Relaxed structures from a DFT study of Ta on Mo's site at the 1/2⟨111⟩ 71° mixed dislocation in Mo (Im-3m)

They can include metastable forms and reference structures, such as a clean host or a free molecule. Learned potentials proposed many of the starting structures, and made any amorphous part.

The defect in the dipole's cell (Mo608Ta), relaxed in PBEsol with the first 420 atoms held:
609
Lattice="37.2058 0 -0.4518 1.2365 31.0146 0.4354 0 0 8.1315" pbc="T T T"
Mo 25.064 1.937 -0.149
Mo 32.927 1.933 -0.083
Mo 28.993 4.07 -0.117
Mo 36.82 4.25 -0.085
Mo 21.181 4.267 -0.144
Mo 25.13 6.333 -0.12
Mo 32.86 6.316 -0.112
Mo 17.371 6.608 -0.111
Mo 28.992 8.49 -0.117
Mo 36.648 8.634 -0.127
Mo 21.357 8.67 -0.1
Mo 32.789 10.741 -0.128
Mo 25.204 10.775 -0.101
Mo 21.506 13.174 -0.055
Mo 13.905 9.036 0.001
Mo 17.725 11.089 -0.047
Mo 14.124 13.567 0.037
Mo 17.855 15.637 0.018
Mo 10.41 11.468 0.111
Mo 10.399 15.875 0.106
Mo 6.924 9.01 0.228
Mo 6.688 13.537 0.182
Mo 22.271 30.952 0.219
Mo 3.434 6.584 0.337
Mo 3.089 11.046 0.273
Mo 3.693 2.279 0.429
Mo 7.634 4.643 0.438
Mo 38.205 30.953 0.424
Mo 7.77 0.3 0.521
Mo 15.705 0.194 0.643
Mo 11.747 2.535 0.604
Mo 19.779 2.158 0.719
Mo 15.888 4.507 0.737
Mo 11.963 6.821 0.708
Mo 27.685 1.873 0.775
Mo 35.569 2.031 0.842
Mo 31.592 4.093 0.797
Mo 23.794 4.17 0.767
Mo 27.705 6.286 0.785
Mo 35.445 6.386 0.794
Mo 19.969 6.503 0.786
Mo 31.546 8.502 0.784
Mo 23.896 8.584 0.795
Mo 16.336 8.886 0.841
Mo 27.727 10.72 0.792
Mo 35.31 10.815 0.764
Mo 20.198 10.967 0.831
Mo 23.987 13.062 0.827
Mo 16.582 13.432 0.902
Mo 20.321 15.509 0.894
Mo 5.072 28.987 0.946
Mo 9.275 9.206 1.041
Mo 12.848 11.391 0.952
Mo 9.16 13.642 1.036
Mo 12.898 15.846 0.98
Mo 16.654 17.957 0.961
Mo 9.136 18.08 1.014
Mo 20.443 20.052 0.958
Mo 5.331 20.204 1.024
Mo 12.914 20.298 0.997
Mo 16.745 22.435 0.993
Mo 9.094 22.517 1.004
Mo 20.672 24.516 1.003
Mo 5.196 24.632 0.994
Mo 12.935 24.733 1.003
Mo 16.847 26.849 1.021
Mo 9.049 26.926 0.991
Mo 12.955 29.146 1.013
Mo 5.542 11.198 1.137
Mo 5.418 15.718 1.07
Mo 20.862 28.861 1.069
Mo 24.936 30.825 1.146
Mo 6.079 6.699 1.244
Mo 1.978 8.735 1.219
Mo 1.771 13.242 1.159
Mo 2.253 4.361 1.279
Mo 2.436 0.066 1.365
Mo 6.379 2.417 1.367
Mo 10.411 0.344 1.469
Mo 10.405 4.759 1.465
Mo 18.37 0.067 1.57
Mo 22.428 2.039 1.639
Mo 14.434 2.425 1.569
Mo 30.302 1.872 1.702
Mo 26.396 4.1 1.68
Mo 34.199 4.157 1.712
Mo 18.549 4.379 1.656
Mo 30.28 6.28 1.691
Mo 22.553 6.41 1.687
Mo 14.726 6.717 1.691
Mo 26.442 8.519 1.693
Mo 34.1 8.553 1.686
Mo 18.83 8.77 1.719
Mo 30.258 10.707 1.687
Mo 22.694 10.862 1.719
Mo 15.277 11.234 1.798
Mo 19.039 13.299 1.776
Mo 19.135 17.845 1.843
Mo 11.562 9.219 1.891
Mo 11.65 13.653 1.893
Mo 7.902 15.827 1.942
Mo 15.384 15.757 1.855
Mo 11.649 18.09 1.903
Mo 15.437 20.244 1.889
Mo 7.852 20.278 1.916
Mo 19.283 22.349 1.888
Mo 11.648 22.529 1.905
Mo 7.78 24.703 1.9
Mo 15.511 24.686 1.909
Mo 3.821 26.769 1.873
Mo 19.46 26.752 1.932
Mo 11.648 26.949 1.905
Mo 7.714 29.086 1.871
Mo 15.577 29.082 1.937
Mo 7.973 11.368 1.982
Mo 4.231 13.387 2.03
Mo 0.83 6.478 2.149
Mo 4.482 8.855 2.097
Mo 0.609 10.919 2.105
Mo 1.02 2.149 2.216
Mo 4.919 4.491 2.198
Mo 8.834 6.815 2.218
Mo 5.109 0.192 2.293
Mo 9.07 2.532 2.331
Mo 13.05 0.301 2.416
Mo 17.114 2.289 2.507
Mo 13.177 4.653 2.495
Mo 25.064 1.937 2.562
Mo 32.927 1.933 2.628
Mo 28.993 4.07 2.593
Mo 36.82 4.25 2.625
Mo 21.181 4.267 2.567
Mo 25.13 6.333 2.59
Mo 32.86 6.316 2.599
Mo 17.371 6.608 2.6
Mo 28.992 8.49 2.594
Mo 36.648 8.634 2.584
Mo 21.357 8.67 2.61
Mo 32.789 10.741 2.583
Mo 25.204 10.775 2.61
Mo 13.905 9.036 2.712
Mo 17.725 11.089 2.663
Mo 21.506 13.174 2.656
Mo 14.124 13.567 2.748
Mo 17.855 15.637 2.729
Mo 2.414 28.87 2.735
Mo 10.41 11.467 2.822
Mo 10.399 15.875 2.816
Mo 6.629 18.014 2.839
Mo 14.158 18.044 2.789
Mo 17.947 20.157 2.78
Mo 10.383 20.311 2.812
Mo 6.541 22.465 2.813
Mo 14.199 22.5 2.805
Mo 18.088 24.609 2.811
Mo 10.36 24.739 2.807
Mo 6.441 26.862 2.786
Mo 14.244 26.919 2.819
Mo 10.339 29.147 2.796
Mo 6.924 9.01 2.939
Mo 6.688 13.537 2.893
Mo 18.212 28.98 2.86
Mo 22.271 30.952 2.93
Mo 3.434 6.584 3.047
Mo 3.089 11.046 2.983
Mo 3.693 2.279 3.139
Mo 7.634 4.643 3.148
Mo 38.205 30.953 3.135
Mo 7.77 0.3 3.232
Mo 11.747 2.535 3.315
Mo 15.705 0.194 3.353
Mo 19.779 2.158 3.43
Mo 15.888 4.507 3.448
Mo 11.963 6.821 3.419
Mo 27.685 1.873 3.485
Mo 31.592 4.093 3.508
Mo 23.794 4.17 3.477
Mo 27.705 6.286 3.495
Mo 35.445 6.386 3.505
Mo 19.969 6.503 3.497
Mo 31.546 8.502 3.495
Mo 23.896 8.584 3.505
Mo 27.727 10.72 3.502
Mo 35.31 10.815 3.475
Mo 20.198 10.967 3.542
Mo 23.987 13.062 3.537
Mo 35.569 2.031 3.553
Mo 16.336 8.886 3.552
Mo 16.582 13.432 3.612
Mo 20.321 15.509 3.605
Mo 12.848 11.391 3.662
Mo 9.16 13.642 3.746
Mo 12.898 15.846 3.691
Mo 16.654 17.957 3.672
Mo 9.136 18.08 3.725
Mo 20.443 20.052 3.668
Mo 5.331 20.204 3.735
Mo 12.914 20.298 3.707
Mo 16.745 22.435 3.704
Mo 9.094 22.517 3.714
Mo 20.672 24.516 3.713
Mo 5.196 24.632 3.704
Mo 12.935 24.733 3.714
Mo 16.847 26.849 3.732
Mo 9.049 26.926 3.701
Mo 5.072 28.987 3.657
Mo 12.955 29.146 3.724
Mo 9.274 9.205 3.752
Mo 5.542 11.198 3.848
Mo 5.418 15.718 3.78
Mo 20.862 28.861 3.78
Mo 1.978 8.735 3.929
Mo 1.771 13.242 3.869
Mo 24.936 30.825 3.857
Mo 2.253 4.361 3.99
Mo 6.079 6.699 3.954
Mo 2.436 0.066 4.075
Mo 6.379 2.417 4.078
Mo 10.411 0.344 4.179
Mo 10.405 4.759 4.176
Mo 18.37 0.067 4.28
Mo 22.428 2.039 4.349
Mo 14.434 2.425 4.279
Mo 30.302 1.872 4.413
Mo 26.396 4.1 4.39
Mo 34.199 4.157 4.423
Mo 18.549 4.379 4.367
Mo 30.28 6.28 4.402
Mo 22.553 6.41 4.398
Mo 14.726 6.717 4.402
Mo 26.442 8.519 4.404
Mo 34.1 8.553 4.396
Mo 18.83 8.77 4.429
Mo 30.258 10.707 4.397
Mo 22.694 10.862 4.429
Mo 15.277 11.234 4.509
Mo 19.039 13.299 4.487
Mo 11.562 9.219 4.602
Mo 11.65 13.653 4.603
Mo 15.384 15.757 4.565
Mo 19.135 17.845 4.553
Mo 11.649 18.09 4.613
Mo 15.437 20.244 4.6
Mo 7.852 20.278 4.627
Mo 19.283 22.349 4.599
Mo 11.648 22.529 4.616
Mo 7.78 24.703 4.61
Mo 15.511 24.686 4.619
Mo 3.821 26.769 4.584
Mo 19.46 26.752 4.642
Mo 11.648 26.949 4.616
Mo 7.714 29.086 4.581
Mo 15.577 29.082 4.647
Mo 7.973 11.368 4.693
Mo 4.231 13.387 4.741
Mo 7.902 15.827 4.653
Mo 4.482 8.855 4.808
Mo 0.609 10.919 4.816
Mo 1.02 2.149 4.926
Mo 4.919 4.491 4.909
Mo 0.83 6.478 4.86
Mo 8.834 6.815 4.928
Mo 5.109 0.192 5.004
Mo 9.07 2.532 5.041
Mo 13.05 0.301 5.126
Mo 17.114 2.289 5.218
Mo 13.177 4.653 5.205
Mo 25.064 1.937 5.272
Mo 32.927 1.933 5.338
Mo 28.993 4.07 5.304
Mo 36.82 4.25 5.336
Mo 21.181 4.267 5.277
Mo 25.13 6.333 5.301
Mo 32.86 6.316 5.309
Mo 17.371 6.608 5.31
Mo 28.992 8.49 5.304
Mo 36.648 8.634 5.294
Mo 21.357 8.67 5.321
Mo 32.788 10.741 5.293
Mo 25.204 10.775 5.32
Mo 13.905 9.036 5.422
Mo 17.725 11.089 5.374
Mo 21.506 13.174 5.366
Mo 17.855 15.637 5.439
Mo 2.414 28.87 5.445
Mo 10.41 11.467 5.532
Mo 14.124 13.567 5.459
Mo 10.399 15.875 5.527
Mo 14.158 18.044 5.5
Mo 17.947 20.157 5.49
Mo 10.383 20.311 5.522
Mo 6.541 22.465 5.524
Mo 14.199 22.5 5.516
Mo 18.088 24.609 5.522
Mo 10.36 24.739 5.518
Mo 6.441 26.862 5.497
Mo 14.244 26.919 5.529
Mo 10.339 29.147 5.507
Mo 6.924 9.01 5.649
Mo 6.688 13.537 5.603
Mo 6.629 18.014 5.55
Mo 18.212 28.98 5.57
Mo 22.271 30.952 5.64
Mo 3.089 11.046 5.694
Mo 3.693 2.279 5.85
Mo 3.434 6.584 5.758
Mo 38.205 30.953 5.845
Mo 7.77 0.3 5.942
Mo 7.634 4.642 5.859
Mo 11.747 2.535 6.025
Mo 15.705 0.194 6.064
Mo 19.779 2.158 6.14
Mo 11.963 6.821 6.129
Mo 27.685 1.873 6.196
Mo 31.592 4.093 6.218
Mo 23.794 4.17 6.188
Mo 15.888 4.507 6.158
Mo 27.705 6.286 6.206
Mo 35.445 6.386 6.215
Mo 19.969 6.503 6.207
Mo 31.546 8.502 6.205
Mo 23.896 8.584 6.216
Mo 27.727 10.72 6.213
Mo 35.31 10.815 6.185
Mo 23.987 13.062 6.248
Mo 35.569 2.031 6.263
Mo 16.336 8.886 6.262
Mo 20.198 10.967 6.252
Mo 16.582 13.432 6.323
Mo 20.321 15.509 6.315
Mo 12.848 11.39 6.373
Mo 12.898 15.846 6.401
Mo 16.654 17.957 6.382
Mo 9.136 18.08 6.435
Mo 20.443 20.052 6.379
Mo 5.331 20.204 6.445
Mo 12.914 20.298 6.418
Mo 16.745 22.435 6.415
Mo 9.094 22.517 6.425
Mo 20.672 24.516 6.424
Mo 5.196 24.632 6.415
Mo 12.935 24.733 6.424
Mo 16.847 26.849 6.442
Mo 9.049 26.926 6.412
Mo 5.072 28.987 6.367
Mo 12.955 29.146 6.434
Mo 9.274 9.206 6.463
Mo 9.16 13.642 6.457
Mo 5.418 15.718 6.491
Mo 20.862 28.861 6.49
Mo 1.978 8.735 6.64
Mo 5.542 11.198 6.558
Mo 1.771 13.242 6.58
Mo 24.936 30.826 6.567
Mo 2.253 4.361 6.7
Mo 6.079 6.699 6.665
Mo 2.436 0.066 6.786
Mo 6.379 2.417 6.789
Mo 10.411 0.344 6.89
Mo 10.405 4.758 6.887
Mo 18.37 0.067 6.991
Mo 14.434 2.425 6.99
Mo 30.302 1.872 7.124
Mo 22.428 2.039 7.06
Mo 26.396 4.1 7.101
Mo 34.199 4.157 7.134
Mo 18.549 4.379 7.078
Mo 30.28 6.28 7.113
Mo 22.553 6.41 7.109
Mo 14.726 6.717 7.113
Mo 26.442 8.519 7.115
Mo 34.1 8.553 7.107
Mo 18.83 8.77 7.14
Mo 30.258 10.707 7.108
Mo 22.694 10.862 7.14
Mo 15.277 11.234 7.22
Mo 19.039 13.299 7.198
Mo 11.562 9.219 7.313
Mo 11.65 13.653 7.314
Mo 15.384 15.757 7.276
Mo 19.135 17.845 7.264
Mo 11.649 18.09 7.324
Mo 15.437 20.244 7.311
Mo 7.852 20.278 7.338
Mo 19.283 22.349 7.31
Mo 11.648 22.529 7.327
Mo 7.78 24.703 7.321
Mo 15.511 24.686 7.33
Mo 3.821 26.769 7.295
Mo 11.648 26.949 7.327
Mo 7.714 29.086 7.292
Mo 7.973 11.368 7.404
Mo 7.902 15.827 7.364
Mo 19.46 26.752 7.353
Mo 15.577 29.082 7.358
Mo 4.482 8.855 7.519
Mo 0.609 10.919 7.527
Mo 4.231 13.387 7.452
Mo 1.02 2.149 7.637
Mo 4.919 4.491 7.62
Mo 0.83 6.478 7.571
Mo 8.834 6.815 7.639
Mo 5.109 0.192 7.715
Mo 13.05 0.301 7.837
Mo 9.07 2.532 7.752
Mo 17.114 2.289 7.929
Mo 13.177 4.653 7.916
Mo 14.158 18.044 8.211
Mo 17.947 20.157 8.201
Mo 10.383 20.311 8.233
Mo 6.541 22.465 8.235
Mo 14.199 22.5 8.227
Mo 18.088 24.609 8.233
Mo 10.36 24.739 8.229
Mo 6.441 26.862 8.208
Mo 14.244 26.919 8.24
Mo 2.414 28.87 8.156
Mo 10.339 29.147 8.218
Mo 6.629 18.014 8.261
Mo 18.212 28.98 8.281
Mo 36.503 13.11 -0.17
Mo 32.739 15.194 -0.154
Mo 28.992 12.927 -0.114
Mo 25.256 15.258 -0.068
Mo 21.6 17.718 0.012
Mo 25.355 19.776 -0.012
Mo 21.807 22.249 0.07
Mo 25.924 24.298 0.1
Mo 22.094 26.639 0.133
Mo 2.95 15.581 0.2
Mo 26.209 28.591 0.222
Mo 30.243 26.275 0.33
Mo 30.23 30.677 0.321
Mo 34.267 28.607 0.423
Mo 34.574 24.326 0.544
Mo 35.221 15.304 0.717
Mo 35.099 19.819 0.65
Mo 31.505 12.938 0.774
Mo 27.742 15.17 0.807
Mo 31.479 17.374 0.752
Mo 27.78 19.615 0.834
Ta 31.341 21.862 0.75
Mo 24.056 17.581 0.886
Mo 24.299 22.129 0.945
Mo 1.457 22.283 1.022
Mo 1.185 26.657 0.961
Mo 1.664 17.776 1.082
Mo 28.718 24.198 1.094
Mo 24.758 26.508 1.053
Mo 28.895 28.485 1.188
Mo 32.873 30.722 1.269
Mo 33.023 26.392 1.358
Mo 36.952 28.742 1.36
Mo 37.551 19.973 1.516
Mo 37.211 24.434 1.452
Mo 37.691 15.437 1.588
Mo 33.952 17.481 1.609
Mo 33.739 22.005 1.571
Mo 26.482 12.972 1.709
Mo 34.012 13.005 1.659
Mo 30.242 15.143 1.681
Mo 26.515 17.445 1.749
Mo 30.218 19.544 1.677
Mo 22.785 15.38 1.769
Mo 22.912 19.927 1.834
Mo 26.722 21.975 1.786
Mo 3.995 22.383 1.916
Mo 23.273 24.41 1.899
Mo 4.138 17.908 1.959
Mo 27.471 26.363 2.011
Mo 23.529 28.728 1.992
Mo 27.59 30.717 2.085
Mo 31.576 28.495 2.172
Mo 35.534 30.829 2.206
Mo 31.825 24.229 2.299
Mo 35.73 26.532 2.302
Mo 36.162 22.162 2.402
Mo 36.503 13.111 2.54
Mo 36.409 17.632 2.469
Mo 32.661 19.658 2.514
Mo 28.992 12.927 2.596
Mo 32.739 15.193 2.556
Mo 25.256 15.259 2.642
Mo 28.992 17.363 2.603
Mo 29.06 21.794 2.615
Mo 21.6 17.718 2.722
Mo 25.356 19.778 2.699
Mo 2.827 20.099 2.846
Mo 21.808 22.249 2.78
Mo 25.925 24.299 2.809
Mo 2.606 24.54 2.801
Mo 22.094 26.639 2.843
Mo 2.95 15.581 2.911
Mo 26.209 28.591 2.932
Mo 30.244 26.271 3.04
Mo 30.23 30.677 3.031
Mo 34.269 28.609 3.134
Mo 34.57 24.324 3.257
Mo 35.222 15.301 3.429
Mo 35.097 19.818 3.363
Mo 31.505 12.939 3.485
Mo 27.742 15.168 3.518
Mo 31.481 17.374 3.464
Mo 27.782 19.618 3.547
Mo 31.356 21.824 3.477
Mo 24.056 17.581 3.596
Mo 24.299 22.129 3.655
Mo 1.461 22.283 3.733
Mo 1.185 26.657 3.671
Mo 1.663 17.776 3.793
Mo 28.702 24.204 3.806
Mo 24.758 26.508 3.763
Mo 28.896 28.487 3.899
Mo 32.873 30.723 3.979
Mo 33.021 26.39 4.065
Mo 36.953 28.743 4.071
Mo 37.551 19.972 4.225
Mo 37.211 24.435 4.162
Mo 37.691 15.437 4.298
Mo 33.951 17.484 4.317
Mo 33.718 22.012 4.271
Mo 26.483 12.973 4.42
Mo 34.012 13.004 4.369
Mo 30.241 15.143 4.391
Mo 30.223 19.547 4.386
Mo 22.785 15.38 4.48
Mo 26.514 17.444 4.458
Mo 22.911 19.926 4.544
Mo 26.723 21.973 4.493
Mo 3.994 22.383 4.626
Mo 23.272 24.411 4.609
Mo 4.138 17.908 4.67
Mo 27.471 26.363 4.722
Mo 23.529 28.728 4.703
Mo 27.591 30.717 4.795
Mo 31.575 28.495 4.881
Mo 35.534 30.829 4.917
Mo 31.82 24.221 4.993
Mo 35.729 26.532 5.013
Mo 36.16 22.164 5.112
Mo 36.408 17.632 5.181
Mo 32.665 19.652 5.225
Mo 28.992 12.926 5.307
Mo 36.503 13.111 5.251
Mo 32.739 15.194 5.268
Mo 28.99 17.361 5.315
Mo 29.056 21.789 5.319
Mo 25.255 15.258 5.354
Mo 21.6 17.718 5.433
Mo 25.355 19.776 5.408
Mo 21.808 22.249 5.491
Mo 25.923 24.299 5.52
Mo 2.607 24.54 5.513
Mo 2.95 15.581 5.621
Mo 2.827 20.099 5.557
Mo 22.094 26.639 5.554
Mo 26.209 28.591 5.643
Mo 30.243 26.271 5.75
Mo 30.23 30.677 5.742
Mo 34.27 28.611 5.844
Mo 34.572 24.324 5.966
Mo 35.222 15.3 6.138
Mo 35.099 19.822 6.07
Mo 31.505 12.939 6.195
Mo 27.742 15.169 6.228
Mo 31.477 17.373 6.17
Mo 31.351 21.831 6.154
Mo 24.056 17.581 6.306
Mo 27.783 19.611 6.251
Mo 24.291 22.129 6.363
Mo 1.458 22.283 6.443
Mo 1.185 26.657 6.382
Mo 1.664 17.776 6.503
Mo 28.71 24.199 6.518
Mo 24.757 26.508 6.474
Mo 28.895 28.485 6.609
Mo 32.873 30.723 6.69
Mo 33.021 26.391 6.772
Mo 36.952 28.742 6.782
Mo 37.551 19.973 6.936
Mo 37.211 24.435 6.872
Mo 37.69 15.438 7.01
Mo 33.948 17.488 7.029
Mo 33.709 22.012 6.975
Mo 26.483 12.973 7.131
Mo 34.012 13.005 7.08
Mo 30.241 15.143 7.103
Mo 30.23 19.554 7.096
Mo 22.784 15.379 7.19
Mo 26.513 17.443 7.169
Mo 26.707 21.969 7.196
Mo 22.91 19.926 7.256
Mo 3.994 22.383 7.337
Mo 23.271 24.411 7.321
Mo 4.138 17.908 7.38
Mo 27.471 26.36 7.432
Mo 23.529 28.728 7.413
Mo 27.59 30.717 7.506
Mo 31.575 28.494 7.592
Mo 35.535 30.83 7.628
Mo 31.844 24.248 7.684
Mo 35.728 26.531 7.723
Mo 36.159 22.164 7.82
Mo 36.408 17.632 7.89
Mo 32.669 19.643 7.933
Mo 28.989 17.359 8.024
Mo 29.012 21.772 8.011
Mo 2.607 24.54 8.223
Mo 2.826 20.099 8.267
